Relaxed structures from a DFT study of the reaction O-H* + AlMe2Cl → O-AlMeCl* + CH4 (first ligand exchange) on hydroxylated monoclinic ZrO2(001), with 7.5 bridging OH per nm²

They can include metastable forms and reference structures, such as a clean host or a free molecule. Learned potentials proposed many of the starting structures, and made any amorphous part.

A slab (AlC2ClH22O72Zr32), relaxed in r2SCAN+rVV10 with the first 36 atoms held:
130
Lattice="10.2553 0 0 0 10.4642 0 0 0 27.5" pbc="T T F"
H 3.344 1.965 6.001
H 8.471 1.965 6.001
H 3.344 7.197 6
H 8.47 7.197 6.002
O 3.894 1.322 6.456
O 9.021 1.323 6.457
O 3.893 6.554 6.456
O 9.021 6.554 6.457
H 0.603 0.282 6.557
H 5.73 0.278 6.562
H 0.602 5.511 6.561
H 5.73 5.51 6.561
O 4.349 3.903 6.783
O 9.478 3.904 6.783
O 4.349 9.136 6.783
O 9.477 9.136 6.783
O 1.222 0.825 7.076
O 6.349 0.824 7.077
O 1.222 6.057 7.077
O 6.349 6.056 7.077
Zr 3.026 5.014 7.702
Zr 8.153 5.014 7.702
Zr 3.026 10.246 7.702
Zr 8.154 10.246 7.702
Zr 5.121 2.435 7.93
Zr 10.249 2.435 7.93
Zr 5.122 7.667 7.93
Zr 10.249 7.667 7.93
O 1.74 3.493 8.247
O 6.868 3.492 8.246
O 1.74 8.725 8.247
O 6.868 8.724 8.246
O 3.649 1.244 9.036
O 8.777 1.244 9.037
O 3.649 6.476 9.036
O 8.777 6.476 9.037
O 4.069 3.924 9.336
O 9.197 3.923 9.333
O 4.074 9.158 9.336
O 9.195 9.158 9.342
O 5.99 1.639 9.848
O 0.86 6.876 9.846
O 5.987 6.873 9.842
O 0.854 1.646 9.851
Zr 2.497 2.798 10.237
Zr 7.628 2.798 10.241
Zr 2.499 8.035 10.238
Zr 7.619 8.037 10.242
Zr 4.767 0.22 10.679
Zr 9.884 0.224 10.682
Zr 4.754 5.455 10.67
Zr 9.888 5.453 10.669
O 1.316 4.284 10.985
O 6.438 4.279 10.987
O 1.32 9.532 10.973
O 6.448 9.522 11.003
O 3.191 1.337 11.63
O 3.187 6.568 11.625
O 8.314 6.569 11.621
O 8.305 1.337 11.658
O 3.655 3.877 11.92
O 8.789 3.87 11.908
O 3.668 9.108 11.912
O 8.787 9.117 11.929
O 5.534 6.158 12.548
O 0.392 0.913 12.577
O 5.529 0.923 12.583
O 0.389 6.142 12.563
Zr 7.228 5.003 12.849
Zr 2.083 4.983 12.874
Zr 2.095 10.219 12.868
Zr 7.23 10.233 12.905
Zr 4.321 2.413 13.31
Zr 9.47 2.415 13.329
Zr 4.356 7.649 13.301
Zr 9.485 7.664 13.303
O 0.916 8.74 13.625
O 0.866 3.543 13.681
O 5.985 3.571 13.685
O 6.045 8.755 13.665
O 2.745 1.284 14.223
O 2.779 6.514 14.21
O 7.9 6.541 14.208
O 7.873 1.311 14.312
O 3.197 3.966 14.505
O 8.331 3.998 14.461
O 3.232 9.202 14.486
O 8.38 9.26 14.535
O 5.05 1.776 15.31
O 10.176 1.776 15.337
O 5.093 6.966 15.3
O 10.208 7.002 15.295
Zr 1.705 2.787 15.641
Zr 6.797 2.823 15.553
Zr 1.737 7.993 15.572
Zr 6.862 7.986 15.589
Zr 8.955 5.448 15.819
Zr 3.78 0.218 15.853
Zr 3.803 5.441 15.854
Zr 8.949 0.245 15.956
O 0.544 9.659 16.248
O 5.64 4.446 16.436
O 0.553 4.484 16.382
O 5.594 9.604 16.352
O 2.496 1.352 16.795
H 6.288 5.106 16.769
O 7.575 6.481 16.771
O 2.479 6.552 16.778
O 7.344 1.268 16.89
O 8.165 3.791 16.909
H 1.165 5.07 16.867
H 1.065 10.125 16.924
H 6.191 10.187 16.856
O 8.08 9.071 17.033
O 2.969 3.903 17.089
O 2.91 9.132 17.071
H 3.475 3.249 17.578
H 3.435 8.507 17.577
H 8.401 8.609 17.809
H 8.044 3.714 17.865
Cl 9.689 0.829 18.591
Al 7.472 1.276 18.704
H 6.491 9.324 19.137
H 6.358 3.602 19.232
H 5.291 0.121 19.377
C 6.355 10.342 19.506
C 7.202 3.014 19.611
H 8.06 3.691 19.701
H 6.941 2.761 20.645
H 6.517 10.319 20.589

A slab (AlC2ClH22O72Zr32), relaxed in r2SCAN+rVV10 with the first 36 atoms held:
130
Lattice="10.2553 0 0 0 10.4642 0 0 0 27.5" pbc="T T F"
H 3.344 1.965 6.001
H 8.471 1.965 6.001
H 3.344 7.197 6
H 8.47 7.197 6.002
O 3.894 1.322 6.456
O 9.021 1.323 6.457
O 3.893 6.554 6.456
O 9.021 6.554 6.457
H 0.603 0.282 6.557
H 5.73 0.278 6.562
H 0.602 5.511 6.561
H 5.73 5.51 6.561
O 4.349 3.903 6.783
O 9.478 3.904 6.783
O 4.349 9.136 6.783
O 9.477 9.136 6.783
O 1.222 0.825 7.076
O 6.349 0.824 7.077
O 1.222 6.057 7.077
O 6.349 6.056 7.077
Zr 3.026 5.014 7.702
Zr 8.153 5.014 7.702
Zr 3.026 10.246 7.702
Zr 8.154 10.246 7.702
Zr 5.121 2.435 7.93
Zr 10.249 2.435 7.93
Zr 5.122 7.667 7.93
Zr 10.249 7.667 7.93
O 1.74 3.493 8.247
O 6.868 3.492 8.246
O 1.74 8.725 8.247
O 6.868 8.724 8.246
O 3.649 1.244 9.036
O 8.777 1.244 9.037
O 3.649 6.476 9.036
O 8.777 6.476 9.037
O 4.069 3.924 9.336
O 9.197 3.923 9.333
O 4.073 9.158 9.336
O 9.195 9.159 9.341
O 5.989 1.64 9.848
O 0.86 6.876 9.844
O 5.986 6.874 9.845
O 0.854 1.646 9.852
Zr 2.498 2.798 10.237
Zr 7.627 2.799 10.241
Zr 2.498 8.035 10.237
Zr 7.62 8.037 10.242
Zr 4.767 0.22 10.679
Zr 9.883 0.225 10.682
Zr 4.754 5.455 10.671
Zr 9.889 5.452 10.668
O 1.316 4.283 10.985
O 6.437 4.279 10.989
O 1.319 9.532 10.976
O 6.45 9.525 11
O 3.191 1.336 11.631
O 3.187 6.57 11.624
O 8.314 6.568 11.621
O 8.304 1.338 11.656
O 3.656 3.876 11.92
O 8.788 3.873 11.907
O 3.667 9.11 11.911
O 8.788 9.114 11.928
O 0.389 0.916 12.582
O 5.53 0.92 12.583
O 0.394 6.144 12.557
O 5.529 6.154 12.554
Zr 2.087 4.986 12.873
Zr 7.225 5.004 12.853
Zr 2.091 10.218 12.87
Zr 7.234 10.233 12.9
Zr 4.324 2.411 13.31
Zr 9.47 2.425 13.329
Zr 4.357 7.655 13.301
Zr 9.484 7.656 13.302
O 0.914 8.735 13.628
O 0.866 3.554 13.686
O 5.986 3.56 13.689
O 6.053 8.754 13.66
O 2.742 1.287 14.224
O 2.782 6.514 14.209
O 7.9 6.547 14.209
O 7.877 1.308 14.31
O 3.202 3.969 14.506
O 8.317 4.008 14.458
O 3.228 9.202 14.482
O 8.395 9.252 14.534
O 5.053 1.766 15.313
O 10.166 1.804 15.335
O 5.084 6.989 15.303
O 10.215 6.978 15.297
Zr 1.713 2.789 15.64
Zr 6.796 2.818 15.566
Zr 1.735 7.985 15.574
Zr 6.862 7.99 15.59
Zr 8.936 5.45 15.837
Zr 3.774 0.211 15.851
Zr 8.965 0.237 15.934
Zr 3.817 5.444 15.852
O 0.572 9.687 16.23
O 0.52 4.445 16.431
O 5.669 4.449 16.413
O 5.598 9.627 16.35
H 6.225 10.301 16.692
O 2.49 1.351 16.795
H 6.301 5.09 16.815
O 2.487 6.545 16.774
O 7.526 6.458 16.756
O 7.332 1.226 16.883
H 1.138 5.023 16.916
H 1.09 10.162 16.903
O 8.171 3.783 16.968
O 8.136 9.052 17
O 2.976 3.905 17.083
O 2.921 9.12 17.068
H 8.82 3.248 17.443
H 3.467 3.258 17.596
H 3.438 8.489 17.575
H 8.006 8.943 17.948
Cl 9.723 1.117 18.501
Al 7.443 1.228 18.712
H 6.071 9.457 18.97
H 5.822 3.158 19.131
H 7.438 3.735 19.461
C 6.79 2.864 19.557
C 6.802 10.025 19.554
H 7.601 9.33 19.84
H 6.304 10.286 20.493
H 6.614 2.69 20.623

A slab (AlC2ClH22O72Zr32), relaxed in r2SCAN+rVV10 with the first 36 atoms held:
130
Lattice="10.2553 0 0 0 10.4642 0 0 0 27.5" pbc="T T F"
H 3.344 1.965 6.001
H 8.471 1.965 6.001
H 3.344 7.197 6
H 8.47 7.197 6.002
O 3.894 1.322 6.456
O 9.021 1.323 6.457
O 3.893 6.554 6.456
O 9.021 6.554 6.457
H 0.603 0.282 6.557
H 5.73 0.278 6.562
H 0.602 5.511 6.561
H 5.73 5.51 6.561
O 4.349 3.903 6.783
O 9.478 3.904 6.783
O 4.349 9.136 6.783
O 9.477 9.136 6.783
O 1.222 0.825 7.076
O 6.349 0.824 7.077
O 1.222 6.057 7.077
O 6.349 6.056 7.077
Zr 3.026 5.014 7.702
Zr 8.153 5.014 7.702
Zr 3.026 10.246 7.702
Zr 8.154 10.246 7.702
Zr 5.121 2.435 7.93
Zr 10.249 2.435 7.93
Zr 5.122 7.667 7.93
Zr 10.249 7.667 7.93
O 1.74 3.493 8.247
O 6.868 3.492 8.246
O 1.74 8.725 8.247
O 6.868 8.724 8.246
O 3.649 1.244 9.036
O 8.777 1.244 9.037
O 3.649 6.476 9.036
O 8.777 6.476 9.037
O 4.069 3.924 9.334
O 9.197 3.923 9.337
O 4.067 9.158 9.342
O 9.199 9.157 9.339
O 0.864 1.635 9.844
O 5.985 1.642 9.849
O 0.862 6.87 9.839
O 5.989 6.874 9.845
Zr 2.499 2.799 10.239
Zr 7.624 2.8 10.239
Zr 2.493 8.035 10.241
Zr 7.625 8.034 10.24
Zr 4.758 0.224 10.681
Zr 9.89 0.223 10.678
Zr 4.76 5.454 10.669
Zr 9.883 5.457 10.671
O 1.309 4.277 10.991
O 6.443 4.285 10.988
O 1.312 9.515 11.005
O 6.442 9.521 10.986
O 3.18 1.337 11.648
O 8.317 1.338 11.63
O 3.189 6.569 11.619
O 8.314 6.568 11.628
O 3.661 3.872 11.909
O 8.786 3.879 11.922
O 3.656 9.115 11.93
O 8.79 9.111 11.922
O 0.412 6.171 12.544
O 0.406 0.935 12.57
O 5.524 0.92 12.572
O 5.524 6.152 12.564
Zr 2.099 5.002 12.855
Zr 7.214 4.986 12.876
Zr 2.093 10.232 12.892
Zr 7.225 10.225 12.876
Zr 4.342 2.418 13.322
Zr 9.46 2.419 13.314
Zr 9.477 7.647 13.311
Zr 4.36 7.662 13.306
O 5.996 3.54 13.678
O 0.864 3.573 13.693
O 0.888 8.787 13.69
O 6.023 8.778 13.664
O 7.886 1.291 14.225
O 2.774 6.538 14.206
O 7.894 6.524 14.216
O 2.748 1.306 14.284
O 3.212 3.99 14.467
O 8.328 3.974 14.501
O 3.238 9.243 14.526
O 8.351 9.21 14.509
O 5.055 1.758 15.339
O 10.191 1.771 15.316
O 10.226 6.949 15.285
O 5.077 7.016 15.306
Zr 1.685 2.827 15.577
Zr 6.839 2.784 15.627
Zr 1.722 7.994 15.594
Zr 6.853 8.015 15.601
Zr 3.824 5.451 15.825
Zr 3.797 0.228 15.906
Zr 8.92 0.224 15.869
Zr 8.922 5.447 15.857
O 0.499 4.443 16.423
O 5.683 4.479 16.363
O 0.446 9.556 16.397
O 5.609 9.642 16.369
O 7.598 1.335 16.787
H 1.133 5.068 16.828
O 2.486 6.538 16.776
O 7.612 6.574 16.786
O 2.309 1.281 16.86
O 3.016 3.842 16.932
H 6.282 5.038 16.891
H 6.182 10.147 16.973
O 8.087 3.897 17.078
O 2.914 9.124 17.088
O 8.019 9.156 17.098
H 0.906 9.902 17.179
H 8.598 3.289 17.619
H 3.424 8.501 17.612
H 8.54 8.52 17.596
H 2.796 3.784 17.883
H 5.031 1.282 18.217
Al 2.417 1.056 18.674
C 4.368 0.782 18.941
H 4.715 10.214 19.044
H 0.008 0.144 19.12
H 1.137 9.241 19.179
C 1.031 10.309 19.386
Cl 1.832 3.01 19.541
H 4.621 1.279 19.884
H 1.071 10.417 20.476

A slab (AlC2ClH22O72Zr32), relaxed in r2SCAN+rVV10 with the first 36 atoms held:
130
Lattice="10.2553 0 0 0 10.4642 0 0 0 27.5" pbc="T T F"
H 3.344 1.965 6.001
H 8.471 1.965 6.001
H 3.344 7.197 6
H 8.47 7.197 6.002
O 3.894 1.322 6.456
O 9.021 1.323 6.457
O 3.894 6.554 6.456
O 9.021 6.554 6.456
H 0.603 0.282 6.557
H 5.73 0.278 6.562
H 0.602 5.511 6.561
H 5.73 5.51 6.561
O 4.349 3.903 6.783
O 9.478 3.904 6.783
O 4.349 9.136 6.783
O 9.477 9.136 6.783
O 1.222 0.825 7.076
O 6.349 0.824 7.078
O 1.222 6.057 7.077
O 6.349 6.056 7.077
Zr 3.026 5.014 7.702
Zr 8.153 5.014 7.702
Zr 3.026 10.246 7.702
Zr 8.154 10.246 7.702
Zr 5.121 2.435 7.93
Zr 10.249 2.435 7.93
Zr 5.122 7.667 7.93
Zr 10.249 7.667 7.93
O 1.74 3.493 8.247
O 6.868 3.492 8.246
O 1.74 8.725 8.247
O 6.868 8.724 8.246
O 3.649 1.244 9.036
O 8.777 1.244 9.037
O 3.649 6.476 9.036
O 8.777 6.476 9.036
O 4.069 3.923 9.334
O 9.197 3.924 9.333
O 4.068 9.157 9.342
O 9.198 9.158 9.339
O 5.99 1.636 9.844
O 0.859 6.876 9.847
O 5.99 6.869 9.837
O 0.858 1.643 9.851
Zr 2.498 2.801 10.239
Zr 7.627 2.795 10.237
Zr 2.493 8.038 10.245
Zr 7.623 8.033 10.237
Zr 4.759 0.224 10.676
Zr 9.894 0.22 10.686
Zr 4.754 5.457 10.67
Zr 9.887 5.451 10.668
O 1.316 4.286 10.986
O 6.433 4.274 10.987
O 1.321 9.523 10.998
O 6.442 9.519 10.991
O 3.188 1.338 11.633
O 3.182 6.57 11.631
O 8.318 6.567 11.613
O 8.31 1.333 11.653
O 3.658 3.878 11.915
O 8.783 3.871 11.904
O 3.664 9.114 11.934
O 8.789 9.111 11.918
O 5.532 6.165 12.541
O 0.398 0.913 12.584
O 5.533 0.932 12.565
O 0.395 6.149 12.566
Zr 7.223 5.003 12.845
Zr 2.089 4.99 12.873
Zr 2.116 10.236 12.901
Zr 7.21 10.22 12.878
Zr 4.334 2.417 13.314
Zr 9.457 2.409 13.319
Zr 4.339 7.645 13.317
Zr 9.506 7.671 13.298
O 0.854 3.541 13.667
O 5.989 3.581 13.702
O 6.029 8.747 13.655
O 0.92 8.773 13.672
O 2.776 1.31 14.238
O 2.756 6.533 14.226
O 7.927 6.53 14.191
O 7.839 1.297 14.293
O 3.191 3.985 14.482
O 8.332 3.987 14.462
O 8.362 9.234 14.493
O 3.245 9.239 14.55
O 5.076 1.773 15.31
O 10.136 1.768 15.323
O 5.106 6.912 15.271
O 10.206 7.037 15.321
Zr 1.68 2.779 15.603
Zr 6.815 2.827 15.569
Zr 1.736 8.029 15.621
Zr 6.862 7.952 15.557
Zr 8.974 5.45 15.807
Zr 8.903 0.202 15.877
Zr 3.794 5.424 15.857
Zr 3.799 0.261 15.967
O 5.606 9.513 16.315
O 5.644 4.439 16.443
O 0.568 4.496 16.37
O 0.466 9.696 16.369
O 2.266 1.25 16.738
H 1.098 10.36 16.74
H 1.186 5.095 16.834
H 6.291 5.101 16.77
O 2.475 6.54 16.789
O 7.602 6.49 16.761
O 8.176 3.827 16.915
O 7.524 1.307 16.951
O 2.995 3.815 17.036
O 8.053 9.083 17.038
O 2.895 9.126 17.113
H 6.08 9.871 17.077
H 3.503 3.212 17.592
H 3.402 8.508 17.646
H 8.521 8.504 17.644
H 8.04 3.745 17.867
Cl 4.789 1.115 18.464
Al 7.052 1.357 18.71
H 6.59 3.935 19.195
C 7.181 3.112 19.609
H 7.26 9.381 19.585
H 8.831 10.174 19.611
H 8.196 3.479 19.803
C 7.758 10.335 19.771
H 6.759 2.925 20.603
H 7.635 0.095 20.835

A slab (AlCClH18O72Zr32), relaxed in r2SCAN+rVV10 with the first 36 atoms held:
125
Lattice="10.2553 0 0 0 10.4642 0 0 0 27.5" pbc="T T F"
H 3.344 1.965 6.001
H 8.471 1.965 6.001
H 3.344 7.197 6
H 8.47 7.197 6.002
O 3.894 1.322 6.456
O 9.021 1.323 6.457
O 3.893 6.554 6.456
O 9.021 6.554 6.457
H 0.603 0.282 6.557
H 5.73 0.278 6.562
H 0.602 5.511 6.561
H 5.73 5.51 6.561
O 4.349 3.903 6.783
O 9.478 3.904 6.783
O 4.349 9.136 6.783
O 9.477 9.136 6.783
O 1.222 0.825 7.076
O 6.349 0.824 7.077
O 1.222 6.057 7.077
O 6.349 6.056 7.077
Zr 3.026 5.014 7.702
Zr 8.153 5.014 7.702
Zr 3.026 10.246 7.702
Zr 8.154 10.246 7.702
Zr 5.121 2.435 7.93
Zr 10.249 2.435 7.93
Zr 5.122 7.667 7.93
Zr 10.249 7.667 7.93
O 1.74 3.493 8.247
O 6.868 3.492 8.246
O 1.74 8.725 8.247
O 6.868 8.724 8.246
O 3.649 1.244 9.036
O 8.777 1.244 9.037
O 3.649 6.476 9.036
O 8.777 6.476 9.037
O 4.069 3.925 9.346
O 9.194 3.921 9.343
O 4.066 9.157 9.339
O 9.198 9.155 9.335
O 0.868 1.63 9.835
O 5.988 1.642 9.842
O 0.868 6.858 9.827
O 5.989 6.871 9.85
Zr 2.497 2.797 10.241
Zr 7.617 2.806 10.247
Zr 2.492 8.031 10.235
Zr 7.626 8.035 10.239
Zr 4.756 0.227 10.672
Zr 9.885 0.226 10.673
Zr 4.768 5.453 10.686
Zr 9.887 5.457 10.668
O 1.307 4.269 11.002
O 6.445 4.285 11.011
O 1.298 9.5 11.005
O 6.436 9.515 10.989
O 3.188 1.339 11.627
O 8.313 1.342 11.629
O 3.193 6.576 11.63
O 8.319 6.566 11.628
O 3.658 3.882 11.94
O 8.789 3.887 11.942
O 3.651 9.124 11.918
O 8.784 9.112 11.911
O 0.432 6.185 12.52
O 0.406 0.949 12.551
O 5.536 0.934 12.556
O 5.526 6.155 12.589
Zr 2.085 4.99 12.872
Zr 7.238 5.002 12.916
Zr 2.083 10.234 12.879
Zr 7.223 10.225 12.868
Zr 4.361 2.413 13.322
Zr 9.464 2.426 13.318
Zr 9.47 7.632 13.3
Zr 4.337 7.672 13.293
O 0.871 3.571 13.705
O 6.017 3.557 13.703
O 0.857 8.812 13.724
O 5.993 8.792 13.674
O 2.778 1.285 14.219
O 7.892 1.299 14.223
O 2.76 6.525 14.234
O 7.915 6.545 14.224
O 3.22 3.966 14.531
O 3.193 9.206 14.505
O 8.334 9.214 14.481
O 8.367 3.996 14.56
O 0 6.918 15.226
O 10.216 1.711 15.29
O 5.092 1.751 15.325
O 5.03 7.025 15.306
Zr 1.65 2.798 15.62
Zr 6.875 2.775 15.625
Zr 1.691 8.008 15.583
Zr 6.84 8.005 15.593
Zr 3.889 5.435 15.781
Zr 3.79 0.237 15.861
Zr 8.928 0.187 15.851
Zr 8.978 5.459 16.004
O 5.639 4.439 16.388
O 0.515 9.637 16.399
O 5.613 9.653 16.426
O 0.538 4.327 16.53
O 7.39 6.444 16.703
O 7.605 1.28 16.787
O 2.507 1.388 16.8
H 6.279 5.105 16.753
O 2.454 6.428 16.848
H 6.239 10.228 16.904
O 8.102 9.046 17.036
H 1.097 10.102 17.022
O 8.056 3.856 17.125
O 2.925 9.083 17.057
O 2.957 3.984 17.152
H 8.569 3.232 17.645
H 8.642 8.431 17.553
H 3.466 8.508 17.604
H 3.41 3.344 17.708
Al 1.533 5.159 17.808
Cl 9.968 6.633 18.245
C 1.745 4.722 19.703
H 2.494 3.957 19.926
H 0.796 4.382 20.129
H 2.016 5.615 20.275

A slab (AlCClH18O72Zr32), relaxed in r2SCAN+rVV10 with the first 36 atoms held:
125
Lattice="10.2553 0 0 0 10.4642 0 0 0 27.5" pbc="T T F"
H 3.344 1.965 6.001
H 8.471 1.965 6.001
H 3.344 7.197 6
H 8.47 7.197 6.002
O 3.894 1.322 6.456
O 9.021 1.323 6.457
O 3.894 6.554 6.456
O 9.021 6.554 6.456
H 0.603 0.282 6.557
H 5.73 0.278 6.562
H 0.602 5.511 6.561
H 5.73 5.51 6.561
O 4.349 3.903 6.783
O 9.478 3.904 6.783
O 4.349 9.136 6.783
O 9.477 9.136 6.783
O 1.222 0.825 7.076
O 6.349 0.824 7.078
O 1.222 6.057 7.077
O 6.349 6.056 7.077
Zr 3.026 5.014 7.702
Zr 8.153 5.014 7.702
Zr 3.026 10.246 7.702
Zr 8.154 10.246 7.702
Zr 5.121 2.435 7.93
Zr 10.249 2.435 7.93
Zr 5.122 7.667 7.93
Zr 10.249 7.667 7.93
O 1.74 3.493 8.247
O 6.868 3.492 8.246
O 1.74 8.725 8.247
O 6.868 8.724 8.246
O 3.649 1.244 9.036
O 8.777 1.244 9.037
O 3.649 6.476 9.036
O 8.777 6.476 9.036
O 4.07 3.925 9.345
O 9.194 3.921 9.343
O 4.066 9.156 9.338
O 9.198 9.156 9.335
O 0.868 1.63 9.835
O 5.988 1.642 9.842
O 0.868 6.859 9.828
O 5.989 6.871 9.85
Zr 2.498 2.796 10.241
Zr 7.618 2.805 10.246
Zr 2.493 8.031 10.236
Zr 7.626 8.034 10.239
Zr 4.757 0.226 10.672
Zr 9.885 0.226 10.673
Zr 4.768 5.453 10.686
Zr 9.888 5.456 10.669
O 1.308 4.268 11.002
O 6.445 4.284 11.011
O 1.298 9.499 11.005
O 6.436 9.514 10.989
O 3.189 1.338 11.626
O 8.314 1.341 11.629
O 3.193 6.574 11.631
O 8.32 6.566 11.627
O 3.658 3.88 11.94
O 8.79 3.887 11.942
O 3.651 9.122 11.918
O 8.784 9.111 11.911
O 0.432 6.183 12.522
O 0.406 0.947 12.552
O 5.536 0.933 12.557
O 5.526 6.154 12.589
Zr 2.086 4.988 12.873
Zr 7.237 5 12.916
Zr 2.084 10.232 12.879
Zr 7.222 10.223 12.869
Zr 4.36 2.412 13.322
Zr 9.463 2.425 13.318
Zr 9.47 7.632 13.3
Zr 4.337 7.67 13.294
O 0.871 3.57 13.706
O 6.018 3.556 13.703
O 0.858 8.809 13.723
O 5.993 8.791 13.675
O 2.779 1.284 14.218
O 7.893 1.297 14.223
O 2.761 6.524 14.235
O 7.917 6.543 14.224
O 3.221 3.965 14.531
O 3.194 9.205 14.505
O 8.335 9.212 14.481
O 8.367 3.994 14.56
O 0 6.919 15.229
O 10.215 1.71 15.292
O 5.092 1.75 15.325
O 5.031 7.023 15.307
Zr 1.649 2.797 15.621
Zr 6.876 2.774 15.626
Zr 1.692 8.009 15.584
Zr 6.841 8.003 15.595
Zr 3.889 5.433 15.783
Zr 3.792 0.235 15.861
Zr 8.927 0.185 15.852
Zr 8.979 5.458 16.003
O 5.639 4.435 16.391
O 0.516 9.638 16.4
O 5.616 9.653 16.426
O 0.54 4.328 16.53
O 7.391 6.444 16.703
O 7.603 1.278 16.788
O 2.505 1.384 16.8
H 6.279 5.099 16.758
O 2.455 6.428 16.848
H 6.243 10.233 16.9
O 8.107 9.044 17.036
H 1.102 10.116 17.009
O 8.06 3.853 17.123
O 2.928 9.081 17.055
O 2.955 3.982 17.153
H 8.567 3.231 17.65
H 8.649 8.431 17.553
H 3.46 8.508 17.612
H 3.401 3.343 17.715
Al 1.534 5.163 17.809
Cl 9.962 6.622 18.25
C 1.758 4.734 19.706
H 2.593 4.068 19.942
H 0.85 4.267 20.102
H 1.895 5.647 20.294

A slab (AlCClH18O72Zr32), relaxed in r2SCAN+rVV10 with the first 36 atoms held:
125
Lattice="10.2553 0 0 0 10.4642 0 0 0 27.5" pbc="T T F"
H 3.344 1.965 6.001
H 8.471 1.965 6.001
H 3.344 7.197 6
H 8.47 7.197 6.002
O 3.894 1.322 6.456
O 9.021 1.323 6.457
O 3.893 6.554 6.456
O 9.021 6.554 6.457
H 0.603 0.282 6.557
H 5.73 0.278 6.562
H 0.602 5.511 6.561
H 5.73 5.51 6.561
O 4.349 3.903 6.783
O 9.478 3.904 6.783
O 4.349 9.136 6.783
O 9.477 9.136 6.783
O 1.222 0.825 7.076
O 6.349 0.824 7.077
O 1.222 6.057 7.077
O 6.349 6.056 7.077
Zr 3.026 5.014 7.702
Zr 8.153 5.014 7.702
Zr 3.026 10.246 7.702
Zr 8.154 10.246 7.702
Zr 5.121 2.435 7.93
Zr 10.249 2.435 7.93
Zr 5.122 7.667 7.93
Zr 10.249 7.667 7.93
O 1.74 3.493 8.247
O 6.868 3.492 8.246
O 1.74 8.725 8.247
O 6.868 8.724 8.246
O 3.649 1.244 9.036
O 8.777 1.244 9.037
O 3.649 6.476 9.036
O 8.777 6.476 9.037
O 4.068 3.922 9.34
O 9.198 3.925 9.326
O 4.074 9.159 9.335
O 9.19 9.154 9.353
O 5.992 1.635 9.834
O 0.864 6.873 9.835
O 5.992 6.867 9.845
O 0.857 1.64 9.85
Zr 2.498 2.795 10.243
Zr 7.625 2.801 10.231
Zr 2.498 8.033 10.233
Zr 7.618 8.035 10.255
Zr 4.766 0.228 10.674
Zr 9.883 0.221 10.683
Zr 4.753 5.453 10.676
Zr 9.89 5.458 10.665
O 1.318 4.287 10.98
O 6.422 4.261 11.007
O 1.315 9.518 10.982
O 6.449 9.525 11.002
O 3.198 1.333 11.631
O 8.31 1.343 11.638
O 3.187 6.572 11.624
O 8.312 6.567 11.641
O 3.659 3.877 11.935
O 8.787 3.883 11.877
O 3.668 9.11 11.91
O 8.777 9.115 11.976
O 0.405 6.16 12.547
O 5.532 6.171 12.55
O 0.399 0.921 12.562
O 5.555 0.951 12.561
Zr 2.088 4.983 12.873
Zr 7.225 5.007 12.86
Zr 2.089 10.22 12.864
Zr 7.225 10.229 12.903
Zr 4.35 2.413 13.338
Zr 9.469 2.443 13.277
Zr 4.346 7.656 13.291
Zr 9.478 7.616 13.355
O 0.882 3.543 13.658
O 0.865 8.787 13.661
O 6.032 8.771 13.664
O 5.969 3.623 13.753
O 2.747 1.291 14.216
O 2.783 6.517 14.211
O 7.919 1.295 14.267
O 7.846 6.517 14.263
O 8.37 3.983 14.41
O 3.195 3.969 14.526
O 3.213 9.199 14.478
O 8.359 9.21 14.644
O 5.071 1.733 15.306
O 10.204 1.772 15.286
O 5.09 6.972 15.321
O 10.23 6.955 15.27
Zr 1.712 2.804 15.63
Zr 6.857 2.87 15.592
Zr 1.719 7.972 15.564
Zr 6.799 7.997 15.619
Zr 3.758 0.231 15.843
Zr 9.04 0.261 15.844
Zr 3.781 5.438 15.875
Zr 8.869 5.389 15.917
O 0.505 9.595 16.341
O 0.485 4.439 16.383
O 5.604 9.661 16.368
O 5.498 4.365 16.512
H 6.216 10.422 16.488
O 7.416 1.171 16.825
O 2.476 1.365 16.788
O 2.476 6.563 16.791
O 7.932 3.923 16.892
H 1.079 4.987 16.925
O 7.73 6.766 16.851
H 1.028 10.03 17.036
O 2.875 3.927 17.119
H 6.166 4.778 17.084
O 2.916 9.136 17.067
O 8.075 9.353 17.439
H 3.43 3.281 17.563
H 3.414 8.494 17.577
H 8.522 8.558 17.758
Al 7.709 0.409 18.413
Cl 9.781 1.066 18.652
H 5.416 0.263 19.493
C 6.437 0.408 19.858
H 6.457 1.348 20.414
H 6.636 10.071 20.574
